Relaxed surfaces of TiMo3Nb4 (R-3m)

Miller indices refer to the conventional cell with roughly a = 4.5 Å, c = 22.9 Å. A slab's termination, or an adsorbate's site, needn't be the most stable one. Unless it was free, the lattice is the bulk crystal's, which may come from another functional.

A (0001) slab (6 Mo, 8 Nb and 2 Ti atoms), relaxed in PBEsol with the first 6 atoms held:
16
Lattice="4.4727 0 0 -2.2363 3.8734 0 0 0 28.8381" pbc="T T F"
Ti 0 2.582 12.083
Mo 0 0 13.067
Nb 2.236 1.291 13.873
Nb 0 2.582 14.965
Mo 0 0 15.871
Nb 2.236 1.291 16.776
Nb 0 0 7.607
Mo 2.236 1.291 8.43
Nb 0 2.582 9.161
Nb 0 0 10.309
Mo 2.236 1.291 11.102
Nb 0 2.582 17.839
Mo 0 0 18.67
Ti 2.236 1.291 19.697
Mo 0 2.582 20.475
Nb 0 0 21.216

A (01-18) slab (15 Mo, 20 Nb and 5 Ti atoms), relaxed in PBEsol:
40
Lattice="4.4727 0 0 0 12.8093 0 0 0 24.111" pbc="T T F"
Nb 2.236 2.103 7.474
Ti 0 6.913 7.517
Nb 0 10.099 7.483
Nb 2.236 11.795 7.531
Mo 0 0.575 7.62
Nb 0 3.826 7.605
Mo 2.236 5.328 7.576
Mo 2.236 8.605 7.63
Mo 0 2.179 9.741
Ti 2.236 3.775 9.746
Nb 2.236 6.933 9.715
Nb 0 11.774 9.739
Nb 2.236 0.651 9.841
Mo 0 5.41 9.783
Nb 0 8.613 9.779
Mo 2.236 10.209 9.776
Nb 0 3.765 11.984
Nb 2.236 8.607 12.034
Mo 2.236 11.812 12.038
Ti 0 0.631 12.055
Mo 2.236 2.259 12.073
Nb 2.236 5.464 12.077
Mo 0 7.035 12.055
Nb 0 10.306 12.127
Nb 2.236 0.611 14.27
Mo 2.236 3.862 14.335
Nb 0 5.457 14.332
Mo 0 8.661 14.328
Nb 0 2.297 14.372
Nb 2.236 7.138 14.396
Ti 2.236 10.296 14.365
Mo 0 11.892 14.37
Mo 0 0.687 16.491
Mo 2.236 5.466 16.481
Mo 2.236 8.743 16.535
Nb 0 10.245 16.506
Nb 2.236 2.276 16.58
Nb 0 3.972 16.628
Ti 0 7.158 16.594
Nb 2.236 11.968 16.637

A (11-20) slab (15 Mo, 20 Nb and 5 Ti atoms), relaxed in PBEsol:
40
Lattice="7.7469 0 0 2.5823 7.5754 0 0 0 23.7253" pbc="T T F"
Nb 2.582 1.741 7.441
Nb 7.739 2.927 7.42
Nb 2.59 4.649 7.42
Nb 7.747 5.834 7.441
Ti 0 0 7.463
Mo 5.185 1.005 7.507
Mo 5.165 3.788 7.525
Mo 5.144 6.57 7.507
Ti 3.873 0 9.632
Mo 1.295 0.972 9.605
Nb 6.458 1.816 9.628
Nb 3.872 2.871 9.619
Mo 1.291 3.788 9.59
Nb 6.457 4.704 9.619
Nb 3.871 5.759 9.628
Mo 9.035 6.603 9.605
Ti 0 0 11.863
Mo 5.168 0.985 11.863
Nb 2.578 1.789 11.863
Nb 7.758 2.886 11.863
Mo 5.165 3.788 11.863
Nb 2.572 4.69 11.863
Nb 7.751 5.786 11.863
Mo 5.161 6.59 11.863
Ti 3.873 0 14.094
Mo 1.295 0.972 14.12
Nb 6.458 1.816 14.097
Nb 3.872 2.871 14.106
Mo 1.291 3.788 14.135
Nb 6.457 4.704 14.106
Nb 3.871 5.759 14.097
Mo 9.035 6.603 14.12
Mo 5.185 1.005 16.218
Mo 5.165 3.788 16.201
Mo 5.144 6.57 16.218
Ti 0 0 16.263
Nb 2.582 1.741 16.284
Nb 7.739 2.927 16.305
Nb 2.59 4.649 16.305
Nb 7.747 5.834 16.284

A (01-15) slab (12 Mo, 16 Nb and 4 Ti atoms), relaxed in PBEsol with the first 12 atoms held:
32
Lattice="4.4727 0 0 2.2363 9.953 0 0 0 26.1125" pbc="T T F"
Mo 2.236 0.83 11.027
Nb 2.236 9.332 11.487
Nb 4.473 7.663 11.761
Mo 2.236 6.136 12.157
Nb 4.473 4.61 12.552
Nb 2.236 2.94 12.826
Mo 4.473 1.49 13.286
Ti 4.473 9.856 13.631
Mo 2.236 8.27 13.976
Nb 4.473 6.819 14.435
Nb 2.236 5.15 14.709
Mo 4.473 3.624 15.105
Mo 4.475 6.519 7.756
Ti 2.237 4.866 7.871
Mo 4.472 3.378 8.263
Nb 2.236 1.905 8.589
Nb 4.473 0.217 8.802
Mo 4.473 8.716 9.244
Nb 2.237 7.178 9.453
Nb 4.473 5.498 9.968
Mo 2.236 4 10.361
Ti 4.473 2.399 10.666
Nb 2.236 2.096 15.497
Nb 4.472 0.439 15.775
Mo 4.472 8.887 16.198
Ti 2.236 7.332 16.647
Mo 4.472 5.718 16.881
Nb 2.236 4.288 17.364
Nb 4.473 2.653 17.643
Mo 2.236 1.06 17.887
Nb 2.235 9.573 18.339
Nb 4.471 7.866 18.472

A (10-11) slab (18 Mo, 24 Nb and 6 Ti atoms), relaxed in PBEsol:
48
Lattice="8.0034 0 0 2.4995 8.589 0 0 0 26.2352" pbc="T T F"
Ti 10.484 8.581 7.646
Nb 5.287 0.797 8.012
Nb 6.534 5.083 8.041
Nb 2.477 1.619 8.441
Nb 3.749 5.879 8.41
Mo 7.882 2.291 8.86
Mo 9.168 6.711 8.858
Mo 5.238 3.146 9.326
Mo 6.507 7.417 9.307
Mo 2.615 3.909 9.76
Mo 3.814 8.199 9.783
Nb 7.95 4.674 10.199
Nb 6.671 0.387 10.272
Nb 3.955 1.181 10.697
Nb 5.228 5.465 10.685
Ti 1.26 1.979 11.186
Ti 2.505 6.242 11.18
Nb 6.524 2.765 11.7
Nb 7.774 7.05 11.681
Nb 3.788 3.562 12.201
Nb 5.022 7.849 12.197
Mo 7.908 0.027 12.67
Mo 9.161 4.324 12.657
Mo 5.251 0.801 13.118
Mo 6.501 5.095 13.118
Mo 2.595 1.574 13.565
Mo 3.841 5.866 13.579
Nb 7.981 2.342 14.038
Nb 9.215 6.628 14.034
Nb 6.478 7.426 14.535
Nb 5.229 3.14 14.555
Ti 3.739 8.212 15.05
Ti 2.494 3.949 15.055
Nb 6.548 0.421 15.538
Nb 7.774 4.726 15.55
Nb 3.832 1.215 15.963
Nb 5.052 5.516 16.036
Mo 1.185 1.992 16.452
Mo 2.384 6.282 16.476
Mo 6.496 2.774 16.928
Mo 7.765 7.044 16.909
Mo 3.835 3.48 17.377
Mo 5.121 7.9 17.375
Nb 9.254 4.312 17.825
Nb 2.522 8.572 17.794
Nb 5.216 0.804 18.223
Nb 6.468 5.107 18.195
Ti 2.519 1.61 18.589

A (10-17) slab (30 Mo, 40 Nb and 10 Ti atoms), relaxed in PBEsol:
80
Lattice="8.9453 0 0 -2.2363 11.7929 0 0 0 27.2209" pbc="T T F"
Mo 0.001 7.202 7.7
Mo 2.234 11.676 7.988
Mo 6.712 11.667 7.987
Nb 2.23 4.884 8.261
Nb 6.72 4.875 8.263
Nb 0.001 9.781 8.356
Nb 4.47 9.953 8.393
Ti 0.02 2.797 8.673
Ti 4.457 2.815 8.709
Nb 2.202 7.636 8.847
Nb 6.74 7.635 8.849
Nb 2.235 0.592 9.175
Nb 6.712 0.649 9.207
Mo 4.475 5.369 9.563
Mo -0.002 5.454 9.574
Mo 2.238 10.179 9.94
Mo 6.705 10.176 9.942
Mo 2.229 3.209 10.191
Mo 6.719 3.209 10.193
Nb 4.471 7.963 10.523
Nb 0 7.968 10.612
Nb 0.012 1.003 10.804
Nb 4.461 1.003 10.809
Ti 2.259 5.84 11.085
Ti 6.687 5.84 11.087
Nb -0.002 10.648 11.429
Nb 4.473 10.65 11.421
Nb 0.003 3.698 11.683
Nb 4.47 3.689 11.68
Mo 2.242 8.435 12.037
Mo 6.703 8.432 12.038
Mo 2.233 1.442 12.382
Mo 6.712 1.445 12.392
Mo 0.004 6.204 12.716
Mo 4.47 6.216 12.692
Nb 2.23 10.968 13.078
Nb 6.715 10.969 13.081
Nb 2.237 4.015 13.337
Nb 6.709 4.01 13.327
Ti -0.001 8.829 13.639
Ti 4.474 8.82 13.582
Nb 0 1.846 13.894
Nb 4.472 1.84 13.884
Nb 2.243 6.681 14.143
Nb 6.703 6.679 14.14
Mo 0.002 11.432 14.529
Mo 4.469 11.444 14.505
Mo -0.003 4.411 14.829
Mo 4.476 4.414 14.839
Mo 2.231 9.213 15.183
Mo 6.715 9.217 15.182
Nb 2.239 2.166 15.541
Nb 6.706 2.158 15.538
Nb -0.001 6.999 15.8
Nb 4.475 7 15.792
Ti 0.022 0.015 16.134
Ti 4.45 0.016 16.136
Nb 2.248 4.853 16.412
Nb 6.697 4.852 16.416
Nb 4.472 9.681 16.609
Nb 0.001 9.686 16.698
Mo -0.01 2.647 17.028
Mo 4.48 2.647 17.03
Mo 2.235 7.469 17.281
Mo 6.713 7.473 17.279
Mo 6.711 0.402 17.647
Mo 2.234 0.487 17.658
Nb -0.003 5.207 18.014
Nb 4.474 5.264 18.046
Nb 2.27 10.013 18.374
Nb 6.678 10.013 18.372
Ti 2.252 3.04 18.512
Ti 6.689 3.059 18.548
Nb 0.002 7.695 18.827
Nb 4.472 7.868 18.864
Nb -0.011 0.981 18.958
Nb 4.479 0.972 18.96
Mo 2.238 5.973 19.233
Mo 6.706 5.982 19.234
Mo 4.472 10.446 19.521

A (01-12) slab (9 Mo, 12 Nb and 3 Ti atoms), relaxed in PBEsol:
24
Lattice="4.4727 0 0 0 8.0034 0 0 0 25.7116" pbc="T T F"
Nb 0 5.637 7.693
Nb 2.236 4.05 8.359
Mo 0 0.157 8.482
Mo 0 2.84 9.229
Ti 2.236 6.757 9.221
Nb 2.236 1.488 9.975
Mo 0 5.477 10.148
Nb 0 0.091 10.996
Nb 2.236 4.21 11.079
Nb 0 2.764 11.923
Mo 2.236 6.872 11.954
Mo 2.236 1.502 12.856
Ti 0 5.504 12.856
Nb 0 0.24 13.788
Mo 2.236 4.135 13.757
Nb 2.236 6.797 14.633
Nb 0 2.913 14.716
Mo 0 5.531 15.564
Nb 2.236 1.516 15.737
Mo 0 0.164 16.482
Ti 2.236 4.251 16.491
Mo 0 2.847 17.229
Nb 2.236 6.958 17.352
Nb 0 5.371 18.018

A (12-38) slab (24 Mo, 32 Nb and 8 Ti atoms), relaxed in PBEsol:
64
Lattice="9.1684 0 0 -4.3639 10.9996 0 0 0 23.985" pbc="T T F"
Nb 0.259 2.726 7.527
Nb 4.832 5.462 7.532
Ti 4.733 0.003 7.577
Nb 0.528 5.586 7.645
Mo 0.39 8.262 7.643
Nb 5.045 8.251 7.6
Mo 0.31 0.144 7.656
Mo 4.981 2.86 7.678
Mo 2.532 1.023 8.735
Nb 7.202 1.067 8.686
Ti 2.633 3.755 8.73
Nb -1.93 6.488 8.653
Nb 2.652 9.217 8.69
Mo 7.245 3.77 8.756
Mo 2.741 6.522 8.791
Nb -1.752 9.283 8.764
Nb 4.858 1.932 9.993
Mo 0.38 4.702 10.019
Ti 0.431 7.433 10.026
Mo 5.046 7.44 10.024
Mo 0.533 10.194 10.028
Nb 5.05 10.191 9.983
Nb 0.415 1.981 10.089
Nb 5.016 4.704 10.063
Mo 7.201 0.128 11.326
Nb 2.653 5.584 11.344
Mo -1.824 8.353 11.336
Ti 2.622 0.118 11.353
Mo 2.706 2.888 11.366
Nb 7.231 2.851 11.355
Nb -1.768 5.651 11.394
Nb 2.817 8.387 11.374
Mo 0.357 1.055 12.619
Nb 5 1.092 12.63
Ti 0.441 3.826 12.632
Mo 0.523 6.59 12.649
Nb 5.051 6.556 12.611
Nb 0.468 9.292 12.591
Nb 5.215 9.359 12.641
Mo 5.03 3.815 12.659
Nb 2.648 1.962 13.896
Nb 2.852 10.239 13.922
Nb 7.374 2.012 13.992
Mo -1.834 4.748 13.957
Nb 2.818 4.752 14.002
Ti -1.732 7.51 13.959
Mo 2.822 7.502 13.961
Mo -1.68 10.241 13.966
Mo 4.986 0.173 15.229
Nb 0.452 5.659 15.221
Mo 5.127 8.421 15.194
Ti 0.43 0.188 15.255
Mo 0.531 2.92 15.251
Nb 5.03 2.876 15.299
Nb 5.216 5.726 15.295
Nb 0.63 8.455 15.332
Mo 7.251 1.083 16.307
Mo 2.753 3.8 16.329
Mo -1.691 6.681 16.342
Nb -1.829 9.357 16.34
Ti 7.499 3.94 16.408
Nb 2.823 6.691 16.385
Nb 2.805 1.217 16.458
Nb 3.035 9.48 16.453

A (11-23) slab (15 Mo, 20 Nb and 5 Ti atoms), relaxed in PBEsol with the first 15 atoms held:
40
Lattice="7.7469 0 0 -1.2911 7.8986 0 0 0 25.1948" pbc="T T F"
Mo 1.291 5.689 10.585
Ti 6.456 6.632 10.864
Mo 3.873 7.576 11.142
Nb 2.582 0.45 11.37
Nb 0 1.498 11.68
Mo 5.165 2.366 11.936
Nb 2.582 3.235 12.192
Nb 0 4.283 12.502
Mo 5.165 5.056 12.73
Ti 2.582 5.999 13.008
Mo 0 6.943 13.287
Nb 5.165 7.715 13.515
Nb 3.873 0.865 13.824
Mo 1.291 1.733 14.081
Nb 6.456 2.602 14.337
Nb 0.057 2.885 7.623
Mo 5.189 3.793 7.854
Nb 2.641 4.499 7.984
Nb 0.03 5.561 8.256
Mo 5.178 6.248 8.526
Ti 2.583 7.217 8.745
Mo 1.291 0.299 9.038
Nb 6.457 1.076 9.208
Nb 3.847 2.126 9.458
Mo 1.272 3.01 9.814
Nb 6.424 3.881 10.075
Nb 3.858 4.892 10.375
Nb 3.864 3.606 14.613
Mo 1.297 4.417 14.866
Ti 6.491 5.366 15.102
Mo 3.908 6.287 15.409
Nb 1.281 7.108 15.693
Nb -0.008 0.235 16.009
Mo 5.134 1.156 16.164
Nb 2.603 1.963 16.499
Nb -0.023 3.038 16.761
Mo 5.122 3.772 16.898
Ti 2.533 4.708 17.144
Mo -0.049 5.563 17.35
Nb 5.174 6.271 17.555

A (10-10) slab (24 Mo, 32 Nb and 8 Ti atoms), relaxed in PBEsol:
64
Lattice="4.4727 0 0 0 22.7261 0 0 0 23.818" pbc="T T F"
Nb 0 16.888 7.449
Nb 0 19.822 7.519
Ti 0 0.05 7.575
Nb 0 3.106 7.567
Nb 0 6.049 7.56
Mo 0 8.693 7.62
Mo 0 11.449 7.609
Mo 0 14.229 7.552
Nb 2.236 13.369 8.645
Nb 2.236 1.875 8.67
Nb 2.236 4.777 8.659
Ti 2.236 7.652 8.722
Nb 2.236 10.494 8.651
Mo 2.236 16.106 8.66
Mo 2.236 18.894 8.679
Mo 2.236 21.716 8.686
Mo 0 1.005 9.898
Ti 0 15.138 9.947
Nb 0 17.981 9.905
Nb 0 20.876 9.916
Mo 0 3.857 9.963
Mo 0 6.664 10.003
Nb 0 9.432 10.016
Nb 0 12.296 9.974
Nb 2.236 19.813 11.245
Ti 2.236 22.713 11.227
Nb 2.236 2.897 11.263
Nb 2.236 5.814 11.321
Mo 2.236 8.591 11.34
Mo 2.236 11.404 11.296
Mo 2.236 14.178 11.278
Nb 2.236 16.925 11.269
Nb 0 1.761 12.497
Nb 0 13.376 12.549
Mo 0 16.124 12.54
Mo 0 18.898 12.522
Mo 0 21.711 12.478
Nb 0 4.678 12.555
Ti 0 7.589 12.591
Nb 0 10.488 12.573
Mo 2.236 0.911 13.815
Nb 2.236 18.005 13.844
Nb 2.236 20.869 13.803
Mo 2.236 3.719 13.855
Mo 2.236 6.571 13.92
Nb 2.236 9.426 13.902
Nb 2.236 12.32 13.913
Ti 2.236 15.164 13.871
Nb 0 5.701 15.148
Mo 0 8.585 15.132
Mo 0 11.408 15.139
Ti 0 22.65 15.096
Nb 0 2.798 15.159
Mo 0 14.195 15.158
Nb 0 16.933 15.173
Nb 0 19.808 15.167
Ti 2.236 7.526 16.243
Mo 2.236 18.852 16.21
Mo 2.236 21.608 16.198
Nb 2.236 1.526 16.258
Nb 2.236 4.47 16.251
Nb 2.236 10.479 16.299
Mo 2.236 16.072 16.266
Nb 2.236 13.413 16.369

A (1 0 -1 10) slab (18 Mo, 24 Nb and 6 Ti atoms), relaxed in PBEsol:
48
Lattice="4.4727 0 0 0 14.9697 0 0 0 26.3611" pbc="T T F"
Nb 0 8.498 7.634
Nb 0 11.209 7.892
Mo 2.236 3.423 8.126
Ti 2.236 6.487 8.376
Mo 0 13.778 8.481
Nb 0 1.661 8.774
Mo 2.236 9.198 8.84
Nb 0 4.365 9.183
Nb 2.236 11.871 9.35
Nb 2.236 14.617 9.669
Mo 0 7.13 9.773
Mo 2.236 2.312 10.298
Ti 0 9.873 10.259
Nb 2.236 5.039 10.708
Mo 0 12.568 10.709
Nb 2.236 7.835 11.167
Nb 0 0.239 11.278
Nb 0 3.025 11.674
Mo 2.236 10.489 11.785
Mo 0 5.733 12.204
Ti 2.236 13.231 12.216
Mo 2.236 0.964 12.684
Nb 0 8.441 12.748
Nb 0 11.214 13.113
Nb 2.236 3.627 13.248
Nb 2.236 6.4 13.613
Mo 0 13.877 13.677
Ti 0 1.61 14.146
Mo 2.236 9.109 14.157
Mo 0 4.353 14.576
Nb 2.236 11.816 14.687
Nb 2.236 14.603 15.083
Nb 0 7.006 15.194
Mo 2.236 2.273 15.653
Nb 0 9.803 15.654
Ti 2.236 4.968 16.102
Mo 0 12.529 16.063
Mo 2.236 7.711 16.588
Nb 0 0.224 16.693
Nb 0 2.97 17.011
Nb 2.236 10.476 17.178
Mo 0 5.643 17.522
Nb 2.236 13.18 17.587
Mo 2.236 1.063 17.88
Ti 0 8.355 17.985
Mo 0 11.419 18.235
Nb 2.236 3.633 18.469
Nb 2.236 6.344 18.727

A (1 0 -1 16) slab (24 Mo, 32 Nb and 8 Ti atoms), relaxed in PBEsol:
64
Lattice="4.4727 0 0 0 22.0035 0 0 0 24.3105" pbc="T T F"
Nb 0 1.87 7.546
Ti 0 7.572 7.569
Nb 0 15.647 7.577
Mo 0 4.515 7.738
Mo 0 10.102 7.709
Nb 0 12.84 7.746
Nb 0 21.108 7.676
Mo 0 18.25 7.772
Nb 2.236 5.608 8.73
Nb 2.236 2.804 8.818
Ti 2.236 11.117 8.85
Nb 2.236 19.301 8.801
Mo 2.236 0.035 8.877
Mo 2.236 8.395 8.853
Mo 2.236 13.831 8.854
Nb 2.236 16.503 8.927
Nb 0 0.961 10.108
Mo 0 3.699 10.135
Nb 0 6.466 10.088
Nb 0 9.267 10.102
Ti 0 14.692 10.141
Mo 0 17.432 10.144
Mo 0 11.976 10.205
Nb 0 20.171 10.236
Nb 2.236 4.638 11.435
Mo 2.236 7.356 11.461
Nb 2.236 12.896 11.467
Ti 2.236 18.34 11.526
Mo 2.236 21.113 11.468
Nb 2.236 1.833 11.58
Nb 2.236 10.11 11.566
Mo 2.236 15.577 11.555
Nb 0 8.257 12.744
Nb 0 16.534 12.73
Ti 0 0.027 12.785
Mo 0 2.79 12.756
Nb 0 5.471 12.843
Mo 0 11.011 12.849
Mo 0 19.257 12.842
Nb 0 13.729 12.876
Mo 2.236 6.391 14.105
Nb 2.236 20.199 14.074
Mo 2.236 0.935 14.166
Ti 2.236 3.675 14.169
Nb 2.236 9.099 14.208
Nb 2.236 11.901 14.222
Mo 2.236 14.667 14.176
Nb 2.236 17.406 14.203
Nb 0 1.864 15.384
Mo 0 18.332 15.434
Mo 0 4.536 15.456
Ti 0 7.25 15.461
Mo 0 9.972 15.458
Nb 0 15.563 15.492
Nb 0 21.07 15.509
Nb 0 12.759 15.58
Mo 2.236 0.117 16.539
Nb 2.236 5.527 16.564
Mo 2.236 8.265 16.601
Mo 2.236 13.852 16.572
Nb 2.236 19.263 16.635
Nb 2.236 2.72 16.733
Ti 2.236 10.795 16.742
Nb 2.236 16.497 16.764

A (11-26) slab (18 Mo, 24 Nb and 6 Ti atoms), relaxed in PBEsol:
48
Lattice="7.7469 0 0 2.5823 8.7972 0 0 0 26.2285" pbc="T T F"
Nb 7.78 5.112 7.651
Nb 3.969 1.364 8.034
Mo 5.33 5.705 8.007
Ti 2.707 6.492 8.385
Mo 1.409 2.206 8.463
Nb 6.527 2.937 8.735
Mo 7.817 7.397 8.856
Nb 5.216 8.094 9.227
Nb 3.945 3.852 9.284
Nb 7.777 0.242 9.68
Mo 9.049 4.579 9.748
Mo 5.179 1.015 10.229
Ti 6.47 5.389 10.269
Nb 2.601 1.78 10.669
Mo 3.905 6.255 10.709
Nb 9.086 6.965 11.133
Nb 7.763 2.697 11.223
Mo 5.194 3.41 11.654
Nb 6.483 7.86 11.704
Mo 3.887 8.65 12.147
Ti 2.603 4.246 12.176
Nb 6.474 0.623 12.623
Mo 7.758 5.101 12.673
Nb 5.159 5.79 13.073
Nb 3.88 1.571 13.156
Mo 1.28 2.26 13.556
Nb 2.564 6.738 13.605
Ti 6.435 3.115 14.053
Mo 7.733 7.509 14.081
Nb 5.138 8.298 14.525
Mo 3.844 3.952 14.575
Nb 9.022 4.665 15.005
Nb 7.699 0.396 15.096
Mo 5.133 1.106 15.519
Nb 6.437 5.581 15.559
Ti 2.568 1.972 15.959
Mo 3.859 6.347 15.999
Mo 7.736 2.783 16.48
Nb 9.008 7.119 16.549
Nb 5.093 3.509 16.944
Nb 6.404 8.065 17.001
Mo 3.803 8.762 17.373
Nb 2.511 4.424 17.493
Ti 6.332 0.87 17.843
Mo 7.629 5.156 17.765
Mo 3.708 1.656 18.222
Nb 5.069 5.997 18.195
Nb 1.259 2.25 18.577

A (02-21) slab (36 Mo, 48 Nb and 12 Ti atoms), relaxed in PBEsol:
96
Lattice="8.9453 0 0 -2.2363 15.2056 0 0 0 26.3584" pbc="T T F"
Mo 0.005 11.474 7.755
Mo 0.001 14.179 7.907
Mo 4.473 14.399 7.914
Nb 2.237 1.672 7.966
Nb 6.708 1.669 7.959
Nb 6.705 4.549 8.249
Nb 2.237 4.521 8.254
Ti 2.215 7.488 8.523
Ti 6.729 7.497 8.527
Nb 2.28 10.469 8.651
Nb 6.664 10.477 8.656
Nb 2.212 13.271 8.898
Nb 6.735 13.272 8.899
Mo 0.006 0.767 9.128
Mo 4.467 0.763 9.129
Mo 0.007 3.52 9.345
Mo 4.465 3.519 9.344
Mo -0.004 6.315 9.544
Mo 4.475 6.311 9.531
Nb 0.003 9.186 9.722
Nb 4.466 9.138 9.755
Nb 4.47 12.095 9.917
Nb 0.001 12.06 10.128
Ti 4.473 14.93 10.348
Ti 0.001 14.896 10.357
Nb 2.237 2.515 10.519
Nb 6.709 2.537 10.509
Nb 2.238 5.395 10.726
Nb 6.707 5.401 10.725
Mo 2.231 8.207 10.932
Mo 6.713 8.211 10.931
Mo 2.256 11.019 11.24
Mo 6.686 11.022 11.233
Mo 2.256 13.802 11.552
Mo 6.689 13.805 11.551
Nb 0.002 1.355 11.788
Nb 4.471 1.355 11.79
Nb 0.003 4.236 11.962
Nb 4.471 4.235 11.961
Ti 4.47 7.124 12.148
Ti 0.002 7.123 12.152
Nb 0.005 9.986 12.45
Nb 4.467 10.01 12.421
Nb 4.467 12.878 12.746
Nb 0.004 12.877 12.772
Mo 2.237 0.431 12.992
Mo 6.707 0.434 12.986
Mo 2.236 3.222 13.181
Mo 6.71 3.23 13.178
Mo 2.238 6.017 13.373
Mo 6.708 6.021 13.367
Nb 2.242 8.78 13.612
Nb 6.705 8.78 13.587
Nb 2.242 11.647 13.937
Nb 6.704 11.671 13.909
Ti 2.239 14.533 14.21
Ti 6.707 14.534 14.207
Nb -0.003 2.216 14.396
Nb 4.474 2.216 14.398
Nb -0.002 5.097 14.571
Nb 4.475 5.097 14.568
Mo 0.02 7.852 14.807
Mo 4.453 7.855 14.806
Mo 0.023 10.635 15.125
Mo 4.453 10.639 15.118
Mo -0.004 13.446 15.427
Mo 4.478 13.451 15.426
Nb 2.238 1.051 15.634
Nb 6.708 1.057 15.633
Nb 2.237 3.914 15.85
Nb 6.708 3.937 15.84
Ti 2.236 6.727 16.011
Ti 6.708 6.762 16.001
Nb 6.708 9.598 16.23
Nb 2.239 9.563 16.442
Nb 2.243 12.52 16.604
Nb 6.706 12.471 16.636
Mo 0.004 0.137 16.815
Mo 4.47 0.14 16.827
Mo -0.007 2.931 17.014
Mo 4.481 2.932 17.015
Mo -0.006 5.684 17.231
Mo 4.478 5.689 17.23
Nb -0.026 8.386 17.459
Nb 4.497 8.386 17.461
Nb 0.045 11.18 17.702
Nb 4.429 11.189 17.708
Ti -0.02 14.16 17.832
Ti 4.494 14.169 17.835
Nb 2.241 1.903 18.11
Nb 6.708 1.93 18.105
Nb 2.238 4.782 18.4
Nb 6.708 4.779 18.393
Mo 2.236 7.258 18.444
Mo 6.708 7.479 18.451
Mo 6.704 10.184 18.604
